Relaxed structures from a DFT study of a Si vacancy near the interface of pseudomorphic Si0.5Ge0.5 on Si(001)

They can include metastable forms and reference structures, such as a clean host or a free molecule. Learned potentials proposed many of the starting structures, and made any amorphous part.

A periodic cell (Ge60Si179, charge -2), relaxed in r2SCAN:
239
Lattice="12.174 0 0 0 12.174 0 0 0 33.1968" pbc="T T T"
Ge 7.907 0.601 0.715
Si 11.586 1.822 0.699
Si 6.67 4.271 0.695
Ge 10.34 5.477 0.689
Ge 1.831 6.675 0.736
Si 5.467 7.966 0.707
Ge 9.117 9.165 0.725
Ge 0.626 10.314 0.724
Si 4.268 11.576 0.747
Si 3.043 3.03 0.754
Ge 0.02 0.024 2.135
Si 3.653 1.214 2.133
Ge 7.249 2.46 2.134
Ge 10.99 3.635 2.121
Si 2.416 4.828 2.138
Ge 6.071 6.114 2.081
Si 1.224 8.498 2.149
Si 4.896 9.764 2.115
Si 8.48 10.965 2.149
Ge 9.783 7.321 2.157
Si 1.862 0.62 3.533
Si 5.442 1.801 3.543
Si 0.621 4.271 3.537
Ge 4.228 5.489 3.537
Si 11.632 7.883 3.55
Ge 3.06 9.148 3.524
Si 6.681 10.369 3.534
Ge 10.315 11.559 3.536
Ge 9.124 3.049 3.55
Ge 7.895 6.736 3.556
Si 6.08 0.007 4.923
Si 0.019 6.068 4.923
Si 3.65 7.324 4.944
Si 7.282 8.571 4.927
Ge 10.983 9.702 4.941
Si 2.467 11.001 4.912
Ge 9.719 1.215 5.016
Ge 1.221 2.442 4.951
Ge 4.866 3.63 4.974
Ge 8.496 4.881 4.994
Ge 1.841 6.67 6.349
Ge 5.475 7.937 6.341
Ge 0.652 10.423 6.346
Si 4.257 11.601 6.289
Si 7.845 0.623 6.358
Si 11.581 1.825 6.384
Si 3.028 3.063 6.38
Si 6.691 4.226 6.389
Ge 10.392 5.47 6.389
Ge 9.107 9.101 6.363
Ge 3.653 1.222 7.746
Si 0.013 0.044 7.781
Si 7.261 2.422 7.754
Si 10.966 3.602 7.766
Si 2.463 4.851 7.778
Ge 6.086 6.068 7.784
Si 9.711 7.281 7.791
Ge 1.197 8.538 7.772
Ge 4.883 9.832 7.758
Ge 8.547 11.001 7.768
Si 10.391 11.63 9.145
Si 1.819 0.626 9.159
Si 5.479 1.808 9.156
Ge 9.146 2.905 9.151
Ge 0.616 4.237 9.175
Si 4.257 5.431 9.183
Si 7.919 6.704 9.175
Ge 11.507 7.931 9.22
Ge 3.044 9.171 9.197
Ge 6.69 10.519 9.256
Si 4.853 3.597 10.535
Ge 8.506 4.818 10.522
Si 1.237 2.404 10.585
Si 0.018 6.087 10.575
Ge 3.672 7.267 10.588
Ge 7.318 8.569 10.578
Si 10.888 9.822 10.55
Si 2.426 11.021 10.553
Ge 9.45 0.999 10.728
Ge 6.385 0.289 10.792
Ge 11.5 1.787 11.89
Ge 10.329 5.549 11.95
Ge 0.58 10.403 11.93
Ge 4.311 11.626 11.884
Si 3.053 3.018 11.951
Ge 6.748 3.946 11.979
Si 1.821 6.64 11.963
Si 5.528 7.831 11.971
Si 9.049 9.461 11.983
Si 3.656 1.216 13.346
Si 7.42 1.857 13.252
Si 2.429 4.829 13.345
Ge 9.643 7.488 13.319
Ge 1.22 8.507 13.319
Ge 4.926 9.728 13.311
Si 8.477 11.48 13.292
Si 12.137 0.025 13.377
Ge 10.915 3.646 13.376
Ge 6.106 5.94 13.362
Ge 1.822 0.615 14.722
Ge 5.516 1.784 14.742
Si 9.034 2.952 14.68
Si 0.61 4.26 14.723
Si 7.91 6.662 14.747
Ge 6.786 10.452 14.706
Si 10.333 11.587 14.742
Si 4.229 5.425 14.759
Ge 11.529 7.966 14.769
Ge 3.087 9.082 14.757
Si 4.884 3.641 16.133
Si 8.51 4.812 16.077
Ge -0.001 6.068 16.148
Ge 7.317 8.518 16.127
Ge 9.752 1.234 16.172
Ge 1.218 2.465 16.17
Si 3.665 7.241 16.153
Si 10.933 9.799 16.157
Ge 2.44 10.946 16.176
Si 6.052 12.154 16.206
Si 7.888 0.595 17.54
Si 3.088 3.046 17.536
Si 6.7 4.264 17.493
Si 10.308 5.428 17.501
Si 1.846 6.69 17.538
Si 5.464 7.901 17.522
Si 9.149 9.133 17.536
Si 0.576 10.351 17.542
Si 11.57 1.838 17.58
Si 4.268 11.555 17.581
Si 0.001 0.001 18.917
Si 3.655 1.219 18.915
Si 7.299 2.439 18.883
Si 10.948 3.657 18.917
Si 2.451 4.864 18.901
Si 6.096 6.08 18.88
Si 9.742 7.281 18.869
Si 1.212 8.517 18.891
Si 4.862 9.714 18.91
Si 8.515 10.949 18.902
Si 7.918 6.692 20.248
Si 11.563 7.89 20.248
Si 1.828 0.61 20.274
Si 5.484 1.832 20.266
Si 9.119 3.04 20.265
Si 0.614 4.263 20.262
Si 4.274 5.477 20.26
Si 3.033 9.123 20.267
Si 6.694 10.332 20.265
Si 10.341 11.561 20.266
Si 9.732 1.214 21.628
Si 1.213 2.436 21.63
Si 4.872 3.654 21.631
Si 8.519 4.87 21.623
Si 0.006 6.083 21.629
Si 3.654 7.298 21.626
Si 7.309 8.51 21.625
Si 10.955 9.725 21.614
Si 2.436 10.953 21.63
Si 6.088 12.169 21.621
Si 7.91 0.602 22.991
Si 11.56 1.825 22.99
Si 3.042 3.044 22.989
Si 6.697 4.262 22.993
Si 10.349 5.474 22.987
Si 1.83 6.692 22.993
Si 5.481 7.908 22.988
Si 9.134 9.122 22.988
Si 0.604 10.341 22.983
Si 4.263 11.564 22.988
Si 3.652 1.217 24.349
Si 4.873 9.737 24.35
Si 12.17 12.17 24.349
Si 7.305 2.432 24.352
Si 10.954 3.65 24.355
Si 2.435 4.867 24.356
Si 6.087 6.085 24.357
Si 9.742 7.299 24.354
Si 1.218 8.521 24.352
Si 8.523 10.95 24.352
Si 1.824 0.609 25.71
Si 5.478 1.825 25.713
Si 9.13 3.039 25.718
Si 0.607 4.262 25.717
Si 4.261 5.475 25.718
Si 7.916 6.692 25.718
Si 11.566 7.912 25.718
Si 3.045 9.131 25.711
Si 6.697 10.343 25.715
Si 10.347 11.563 25.717
Si 9.74 1.215 27.083
Si 1.218 2.436 27.078
Si 4.871 3.648 27.08
Si 8.522 4.864 27.083
Si 0 6.088 27.084
Si 3.649 7.304 27.075
Si 7.305 8.518 27.08
Si 10.956 9.739 27.083
Si 2.436 10.959 27.073
Si 6.087 12.172 27.075
Si 7.909 0.607 28.442
Si 11.569 1.826 28.444
Si 3.044 3.045 28.442
Si 6.695 4.255 28.447
Si 10.348 5.476 28.446
Si 1.827 6.7 28.445
Si 5.475 7.907 28.436
Si 9.127 9.132 28.446
Si 0.613 10.353 28.438
Si 4.26 11.566 28.438
Si 0.013 0.004 29.808
Si 3.651 1.218 29.805
Si 7.299 2.428 29.813
Si 10.96 3.65 29.81
Si 2.439 4.874 29.807
Si 6.079 6.082 29.804
Si 9.732 7.302 29.806
Si 1.219 8.532 29.805
Si 4.869 9.735 29.794
Si 8.52 10.961 29.81
Si 1.837 0.608 31.184
Si 5.465 1.829 31.178
Si 9.13 3.038 31.17
Si 0.619 4.256 31.168
Si 4.259 5.481 31.181
Si 7.899 6.696 31.167
Si 11.562 7.92 31.157
Si 3.05 9.136 31.168
Si 6.685 10.35 31.163
Si 10.356 11.574 31.161
Si 9.766 1.222 32.534
Si 1.236 2.438 32.55
Si 8.483 4.857 32.519
Si 0.005 6.092 32.502
Si 3.668 7.321 32.536
Si 7.281 8.524 32.526
Si 10.956 9.747 32.514
Si 2.473 10.959 32.545
Si 6.058 12.166 32.53
Si 4.846 3.65 32.553

A periodic cell (Ge60Si179, charge -1, net moment 1 μB), relaxed in r2SCAN:
239
Lattice="12.174 0 0 0 12.174 0 0 0 33.1968" pbc="T T T"
Ge 7.907 0.598 0.711
Si 11.586 1.82 0.692
Si 3.041 3.025 0.745
Si 6.67 4.267 0.688
Ge 10.342 5.474 0.682
Ge 1.831 6.672 0.726
Si 5.465 7.964 0.702
Ge 9.118 9.163 0.718
Ge 0.626 10.312 0.716
Si 4.267 11.572 0.741
Ge 0.02 0.022 2.126
Si 3.652 1.21 2.124
Ge 7.249 2.457 2.127
Ge 10.993 3.632 2.115
Si 2.411 4.822 2.124
Ge 6.069 6.11 2.07
Ge 9.786 7.318 2.146
Si 1.227 8.495 2.136
Si 4.891 9.761 2.111
Si 8.48 10.961 2.143
Si 1.86 0.617 3.523
Si 5.44 1.799 3.533
Ge 9.126 3.046 3.539
Si 0.623 4.267 3.533
Ge 4.22 5.483 3.517
Ge 7.896 6.732 3.537
Si 11.639 7.878 3.534
Ge 3.054 9.146 3.521
Si 6.679 10.364 3.525
Ge 10.317 11.554 3.526
Si 6.076 0.003 4.91
Ge 1.227 2.436 4.945
Si 0.026 6.068 4.914
Si 3.641 7.31 4.927
Si 7.28 8.56 4.909
Ge 10.991 9.694 4.923
Si 2.455 11.001 4.908
Ge 9.722 1.212 5.003
Ge 4.859 3.631 4.958
Ge 8.499 4.883 4.978
Si 7.846 0.619 6.338
Ge 5.47 7.911 6.311
Ge 9.115 9.079 6.333
Ge 0.641 10.42 6.348
Si 4.251 11.598 6.276
Si 11.584 1.821 6.374
Si 3.033 3.06 6.376
Si 6.686 4.236 6.362
Ge 10.393 5.478 6.37
Ge 1.842 6.665 6.35
Ge 3.654 1.213 7.744
Si 7.256 2.432 7.713
Si 10.985 3.615 7.736
Ge 4.853 9.796 7.71
Ge 8.548 10.976 7.719
Si 0.001 0.047 7.787
Si 2.468 4.844 7.78
Ge 6.085 6.062 7.778
Si 9.712 7.275 7.785
Ge 1.192 8.537 7.772
Si 5.499 1.807 9.137
Ge 9.137 2.961 9.087
Si 10.356 11.615 9.134
Si 1.817 0.623 9.163
Ge 0.613 4.24 9.174
Si 4.266 5.416 9.185
Si 7.918 6.699 9.169
Ge 11.5 7.938 9.219
Ge 3.046 9.16 9.195
Ge 6.683 10.438 9.165
Si 4.85 3.569 10.541
Ge 8.502 4.821 10.521
Ge 9.402 1.066 10.628
Si 1.199 2.395 10.584
Si 0.015 6.093 10.574
Ge 3.678 7.255 10.587
Ge 7.324 8.559 10.571
Si 10.894 9.836 10.557
Si 2.469 11.028 10.55
Ge 6.438 0.192 10.652
Ge 11.441 1.792 11.91
Ge 0.603 10.416 11.929
Ge 4.379 11.622 11.894
Si 3.033 3.006 11.952
Ge 6.757 3.919 11.981
Ge 10.321 5.569 11.95
Si 1.822 6.64 11.965
Si 5.539 7.813 11.968
Si 9.039 9.49 11.981
Si 3.679 1.216 13.339
Si 2.434 4.829 13.345
Ge 9.635 7.511 13.326
Ge 1.218 8.51 13.319
Ge 4.931 9.704 13.319
Si 12.124 0.027 13.375
Si 7.486 1.921 13.375
Ge 10.917 3.675 13.388
Ge 6.116 5.922 13.37
Si 8.417 11.473 13.358
Ge 1.828 0.617 14.713
Si 0.62 4.268 14.73
Ge 5.517 1.783 14.769
Si 9.082 3.001 14.758
Si 4.234 5.423 14.763
Si 7.911 6.668 14.754
Ge 11.527 7.977 14.772
Ge 3.079 9.084 14.762
Ge 6.752 10.431 14.754
Si 10.321 11.609 14.755
Si 4.889 3.649 16.149
Si 8.514 4.849 16.12
Ge 9.766 1.241 16.208
Ge 1.228 2.467 16.17
Ge 0 6.077 16.151
Si 3.667 7.242 16.155
Ge 7.318 8.506 16.155
Si 10.922 9.807 16.161
Ge 2.435 10.95 16.177
Si 6.045 12.156 16.234
Si 3.09 3.05 17.546
Si 6.7 4.273 17.514
Si 10.321 5.445 17.525
Si 1.848 6.695 17.541
Si 5.456 7.901 17.537
Si 0.57 10.359 17.546
Si 7.888 0.6 17.559
Si 11.591 1.842 17.599
Si 9.15 9.137 17.551
Si 4.255 11.559 17.596
Si 0.007 0.002 18.932
Si 3.652 1.225 18.928
Si 7.3 2.445 18.898
Si 10.955 3.663 18.929
Si 2.45 4.87 18.907
Si 6.091 6.086 18.898
Si 9.747 7.291 18.889
Si 1.21 8.522 18.893
Si 4.857 9.718 18.921
Si 8.514 10.953 18.916
Si 1.829 0.612 20.289
Si 5.483 1.835 20.276
Si 9.123 3.044 20.273
Si 0.618 4.268 20.273
Si 4.269 5.48 20.272
Si 7.918 6.697 20.259
Si 11.569 7.897 20.261
Si 3.028 9.126 20.275
Si 6.691 10.335 20.274
Si 10.342 11.565 20.276
Si 9.733 1.217 21.636
Si 1.213 2.439 21.639
Si 4.871 3.656 21.639
Si 8.521 4.873 21.631
Si 0.008 6.087 21.639
Si 3.65 7.302 21.634
Si 7.307 8.514 21.634
Si 10.957 9.73 21.624
Si 2.437 10.955 21.641
Si 6.088 12.172 21.629
Si 7.91 0.604 22.996
Si 11.56 1.828 22.997
Si 3.042 3.046 22.997
Si 6.698 4.264 22.998
Si 10.35 5.476 22.993
Si 1.829 6.695 23.002
Si 5.479 7.91 22.994
Si 9.134 9.124 22.994
Si 0.605 10.345 22.993
Si 4.264 11.564 22.996
Si 3.652 1.218 24.355
Si 7.305 2.433 24.356
Si 10.954 3.653 24.36
Si 2.434 4.868 24.363
Si 6.086 6.087 24.361
Si 9.742 7.301 24.359
Si 1.217 8.523 24.359
Si 4.873 9.738 24.356
Si 8.523 10.952 24.357
Si 12.17 12.172 24.356
Si 1.825 0.61 25.715
Si 5.478 1.825 25.717
Si 9.13 3.04 25.721
Si 0.607 4.263 25.722
Si 4.261 5.475 25.722
Si 7.915 6.692 25.721
Si 11.566 7.913 25.722
Si 3.045 9.131 25.716
Si 6.697 10.343 25.719
Si 10.346 11.563 25.721
Si 9.739 1.215 27.085
Si 1.218 2.436 27.08
Si 4.872 3.648 27.082
Si 8.521 4.864 27.084
Si -0.001 6.088 27.086
Si 3.649 7.304 27.078
Si 7.305 8.518 27.082
Si 10.955 9.739 27.085
Si 2.436 10.959 27.075
Si 6.087 12.171 27.077
Si 7.909 0.606 28.443
Si 11.569 1.825 28.444
Si 3.045 3.044 28.442
Si 6.696 4.254 28.447
Si 10.347 5.475 28.446
Si 1.827 6.699 28.445
Si 5.476 7.906 28.437
Si 9.127 9.131 28.447
Si 0.612 10.352 28.438
Si 4.26 11.565 28.438
Si 0.012 0.003 29.806
Si 3.651 1.216 29.803
Si 7.299 2.426 29.812
Si 10.959 3.649 29.808
Si 2.44 4.872 29.805
Si 6.08 6.081 29.803
Si 9.73 7.301 29.805
Si 1.219 8.531 29.803
Si 4.869 9.734 29.793
Si 8.519 10.96 29.809
Si 1.837 0.605 31.178
Si 5.465 1.826 31.176
Si 9.13 3.036 31.167
Si 0.619 4.253 31.164
Si 4.26 5.478 31.178
Si 7.899 6.695 31.166
Si 11.561 7.918 31.154
Si 3.05 9.134 31.164
Si 6.685 10.348 31.161
Si 10.355 11.573 31.158
Si 9.765 1.221 32.531
Si 1.234 2.434 32.543
Si 4.845 3.647 32.548
Si 8.484 4.855 32.516
Si 0.005 6.09 32.495
Si 3.669 7.318 32.53
Si 7.28 8.522 32.523
Si 10.956 9.746 32.508
Si 2.473 10.957 32.539
Si 6.057 12.163 32.526

A periodic cell (Ge60Si179), relaxed in r2SCAN:
239
Lattice="12.174 0 0 0 12.174 0 0 0 33.1968" pbc="T T T"
Ge 7.908 0.597 0.706
Si 11.588 1.821 0.687
Si 3.04 3.025 0.742
Si 6.669 4.265 0.681
Ge 10.344 5.473 0.676
Ge 1.832 6.672 0.718
Si 5.462 7.966 0.697
Ge 9.118 9.165 0.711
Ge 0.627 10.312 0.711
Si 4.266 11.572 0.737
Ge 0.021 0.022 2.12
Si 3.651 1.209 2.12
Ge 7.249 2.457 2.12
Ge 10.996 3.633 2.111
Si 2.408 4.823 2.117
Ge 6.066 6.109 2.058
Ge 9.789 7.319 2.135
Si 1.229 8.493 2.128
Si 4.888 9.761 2.107
Si 8.479 10.96 2.136
Si 1.86 0.616 3.52
Si 5.439 1.8 3.525
Ge 9.128 3.046 3.529
Si 0.625 4.266 3.531
Ge 4.216 5.488 3.505
Ge 7.896 6.731 3.517
Si 11.644 7.872 3.524
Ge 3.052 9.146 3.519
Si 6.678 10.363 3.517
Ge 10.319 11.552 3.517
Si 6.075 0.003 4.9
Ge 1.231 2.433 4.944
Ge 4.852 3.636 4.941
Si 0.027 6.066 4.912
Si 3.639 7.31 4.923
Si 7.278 8.553 4.891
Ge 10.998 9.689 4.906
Si 2.45 11.001 4.907
Ge 9.725 1.211 4.992
Ge 8.501 4.888 4.959
Si 7.847 0.617 6.323
Si 6.678 4.257 6.331
Ge 1.843 6.664 6.35
Ge 5.474 7.907 6.3
Ge 9.125 9.052 6.3
Ge 0.635 10.416 6.348
Si 4.253 11.6 6.271
Si 11.583 1.817 6.369
Si 3.038 3.064 6.375
Ge 10.39 5.476 6.362
Ge 3.652 1.21 7.743
Si 7.248 2.453 7.667
Si 10.988 3.613 7.725
Ge 4.846 9.792 7.695
Ge 8.558 10.949 7.669
Si 12.171 0.048 7.789
Si 2.465 4.842 7.781
Ge 6.083 6.064 7.773
Si 9.716 7.27 7.781
Ge 1.196 8.538 7.772
Si 5.509 1.847 9.115
Ge 9.105 2.999 9.055
Ge 6.715 10.392 9.123
Si 10.339 11.575 9.116
Si 1.816 0.62 9.169
Ge 0.603 4.238 9.175
Si 4.263 5.418 9.183
Si 7.919 6.696 9.163
Ge 11.505 7.934 9.217
Ge 3.057 9.159 9.197
Ge 6.502 0.186 10.532
Ge 9.332 1.064 10.525
Si 4.825 3.572 10.548
Ge 8.483 4.827 10.529
Si 2.532 11.044 10.546
Si 1.139 2.377 10.581
Si 0.012 6.09 10.576
Ge 3.682 7.255 10.591
Ge 7.344 8.55 10.576
Si 10.921 9.83 10.565
Ge 11.353 1.766 11.932
Ge 0.647 10.423 11.93
Ge 4.468 11.647 11.916
Si 2.993 2.995 11.953
Ge 6.734 3.929 11.994
Ge 10.314 5.566 11.952
Si 1.822 6.639 11.966
Si 5.547 7.814 11.969
Si 9.062 9.476 11.994
Si 3.692 1.228 13.343
Si 2.428 4.827 13.348
Ge 9.64 7.5 13.34
Ge 1.224 8.508 13.322
Ge 4.95 9.701 13.327
Si 12.113 0.013 13.377
Si 7.478 1.967 13.416
Ge 10.897 3.677 13.397
Ge 6.113 5.93 13.383
Si 8.42 11.43 13.394
Ge 1.828 0.617 14.707
Si 0.617 4.261 14.731
Ge 5.512 1.795 14.794
Si 9.083 3.016 14.791
Si 4.229 5.423 14.768
Si 7.911 6.668 14.766
Ge 11.532 7.976 14.779
Ge 3.082 9.091 14.763
Ge 6.751 10.416 14.786
Si 10.324 11.599 14.776
Si 8.511 4.859 16.146
Ge 9.767 1.239 16.22
Ge 1.232 2.466 16.172
Si 4.887 3.661 16.168
Ge -0.001 6.073 16.154
Si 3.669 7.246 16.157
Ge 7.321 8.496 16.18
Si 10.923 9.798 16.178
Ge 2.431 10.952 16.179
Si 6.045 12.158 16.247
Si 6.698 4.278 17.533
Si 10.325 5.449 17.538
Si 1.848 6.696 17.542
Si 5.452 7.899 17.549
Si 7.889 0.601 17.571
Si 11.595 1.841 17.605
Si 3.088 3.052 17.555
Si 9.153 9.134 17.569
Si 0.571 10.358 17.555
Si 4.25 11.56 17.602
Si 0.009 0.002 18.939
Si 3.651 1.226 18.935
Si 7.3 2.446 18.909
Si 10.958 3.662 18.935
Si 2.448 4.874 18.913
Si 6.089 6.088 18.915
Si 9.749 7.29 18.905
Si 1.211 8.52 18.898
Si 4.855 9.719 18.926
Si 8.514 10.953 18.926
Si 1.829 0.613 20.297
Si 5.482 1.835 20.283
Si 9.125 3.044 20.28
Si 0.619 4.27 20.279
Si 4.266 5.481 20.282
Si 7.918 6.697 20.27
Si 11.572 7.899 20.271
Si 3.027 9.126 20.281
Si 6.689 10.335 20.28
Si 10.344 11.566 20.283
Si 9.734 1.218 21.643
Si 1.214 2.441 21.645
Si 4.87 3.656 21.646
Si 8.521 4.873 21.638
Si 0.009 6.088 21.646
Si 3.648 7.304 21.642
Si 7.307 8.516 21.641
Si 10.958 9.732 21.631
Si 2.436 10.955 21.646
Si 6.087 12.172 21.635
Si 7.91 0.605 23
Si 11.561 1.83 23.002
Si 3.042 3.046 23.003
Si 6.697 4.264 23.003
Si 10.35 5.478 22.999
Si 1.829 6.696 23.009
Si 5.478 7.911 23
Si 9.134 9.127 22.998
Si 0.605 10.346 22.999
Si 4.264 11.565 23.001
Si 12.17 0.001 24.36
Si 3.652 1.218 24.359
Si 7.304 2.433 24.36
Si 10.954 3.654 24.364
Si 2.435 4.869 24.367
Si 6.086 6.087 24.364
Si 9.741 7.303 24.362
Si 1.216 8.524 24.364
Si 4.873 9.738 24.36
Si 8.523 10.953 24.36
Si 1.824 0.611 25.718
Si 5.478 1.825 25.719
Si 9.13 3.041 25.723
Si 0.607 4.264 25.724
Si 4.262 5.476 25.725
Si 7.915 6.694 25.723
Si 11.565 7.915 25.725
Si 3.045 9.132 25.719
Si 6.697 10.344 25.721
Si 10.346 11.565 25.723
Si 9.739 1.217 27.086
Si 1.218 2.438 27.082
Si 4.872 3.649 27.083
Si 8.521 4.866 27.085
Si 12.172 6.09 27.087
Si 3.65 7.305 27.079
Si 7.305 8.52 27.083
Si 10.954 9.741 27.086
Si 2.436 10.96 27.077
Si 6.087 12.172 27.078
Si 7.908 0.608 28.443
Si 11.569 1.827 28.444
Si 3.045 3.045 28.442
Si 6.696 4.255 28.447
Si 10.346 5.477 28.446
Si 1.826 6.7 28.445
Si 5.476 7.907 28.438
Si 9.126 9.133 28.447
Si 0.612 10.354 28.438
Si 4.26 11.566 28.438
Si 0.012 0.004 29.804
Si 3.651 1.216 29.802
Si 7.298 2.427 29.812
Si 10.959 3.65 29.807
Si 2.44 4.873 29.803
Si 6.08 6.081 29.802
Si 9.729 7.303 29.804
Si 1.218 8.532 29.801
Si 4.869 9.735 29.791
Si 8.519 10.961 29.808
Si 1.837 0.606 31.176
Si 5.465 1.825 31.173
Si 9.13 3.037 31.164
Si 0.619 4.254 31.161
Si 4.261 5.478 31.175
Si 7.899 6.695 31.165
Si 11.56 7.92 31.15
Si 3.049 9.134 31.161
Si 6.685 10.349 31.159
Si 10.356 11.575 31.156
Si 9.765 1.222 32.528
Si 1.235 2.435 32.539
Si 4.844 3.646 32.544
Si 8.485 4.855 32.512
Si 0.005 6.091 32.489
Si 3.669 7.318 32.524
Si 7.279 8.523 32.52
Si 10.957 9.748 32.504
Si 2.472 10.958 32.535
Si 6.057 12.163 32.524
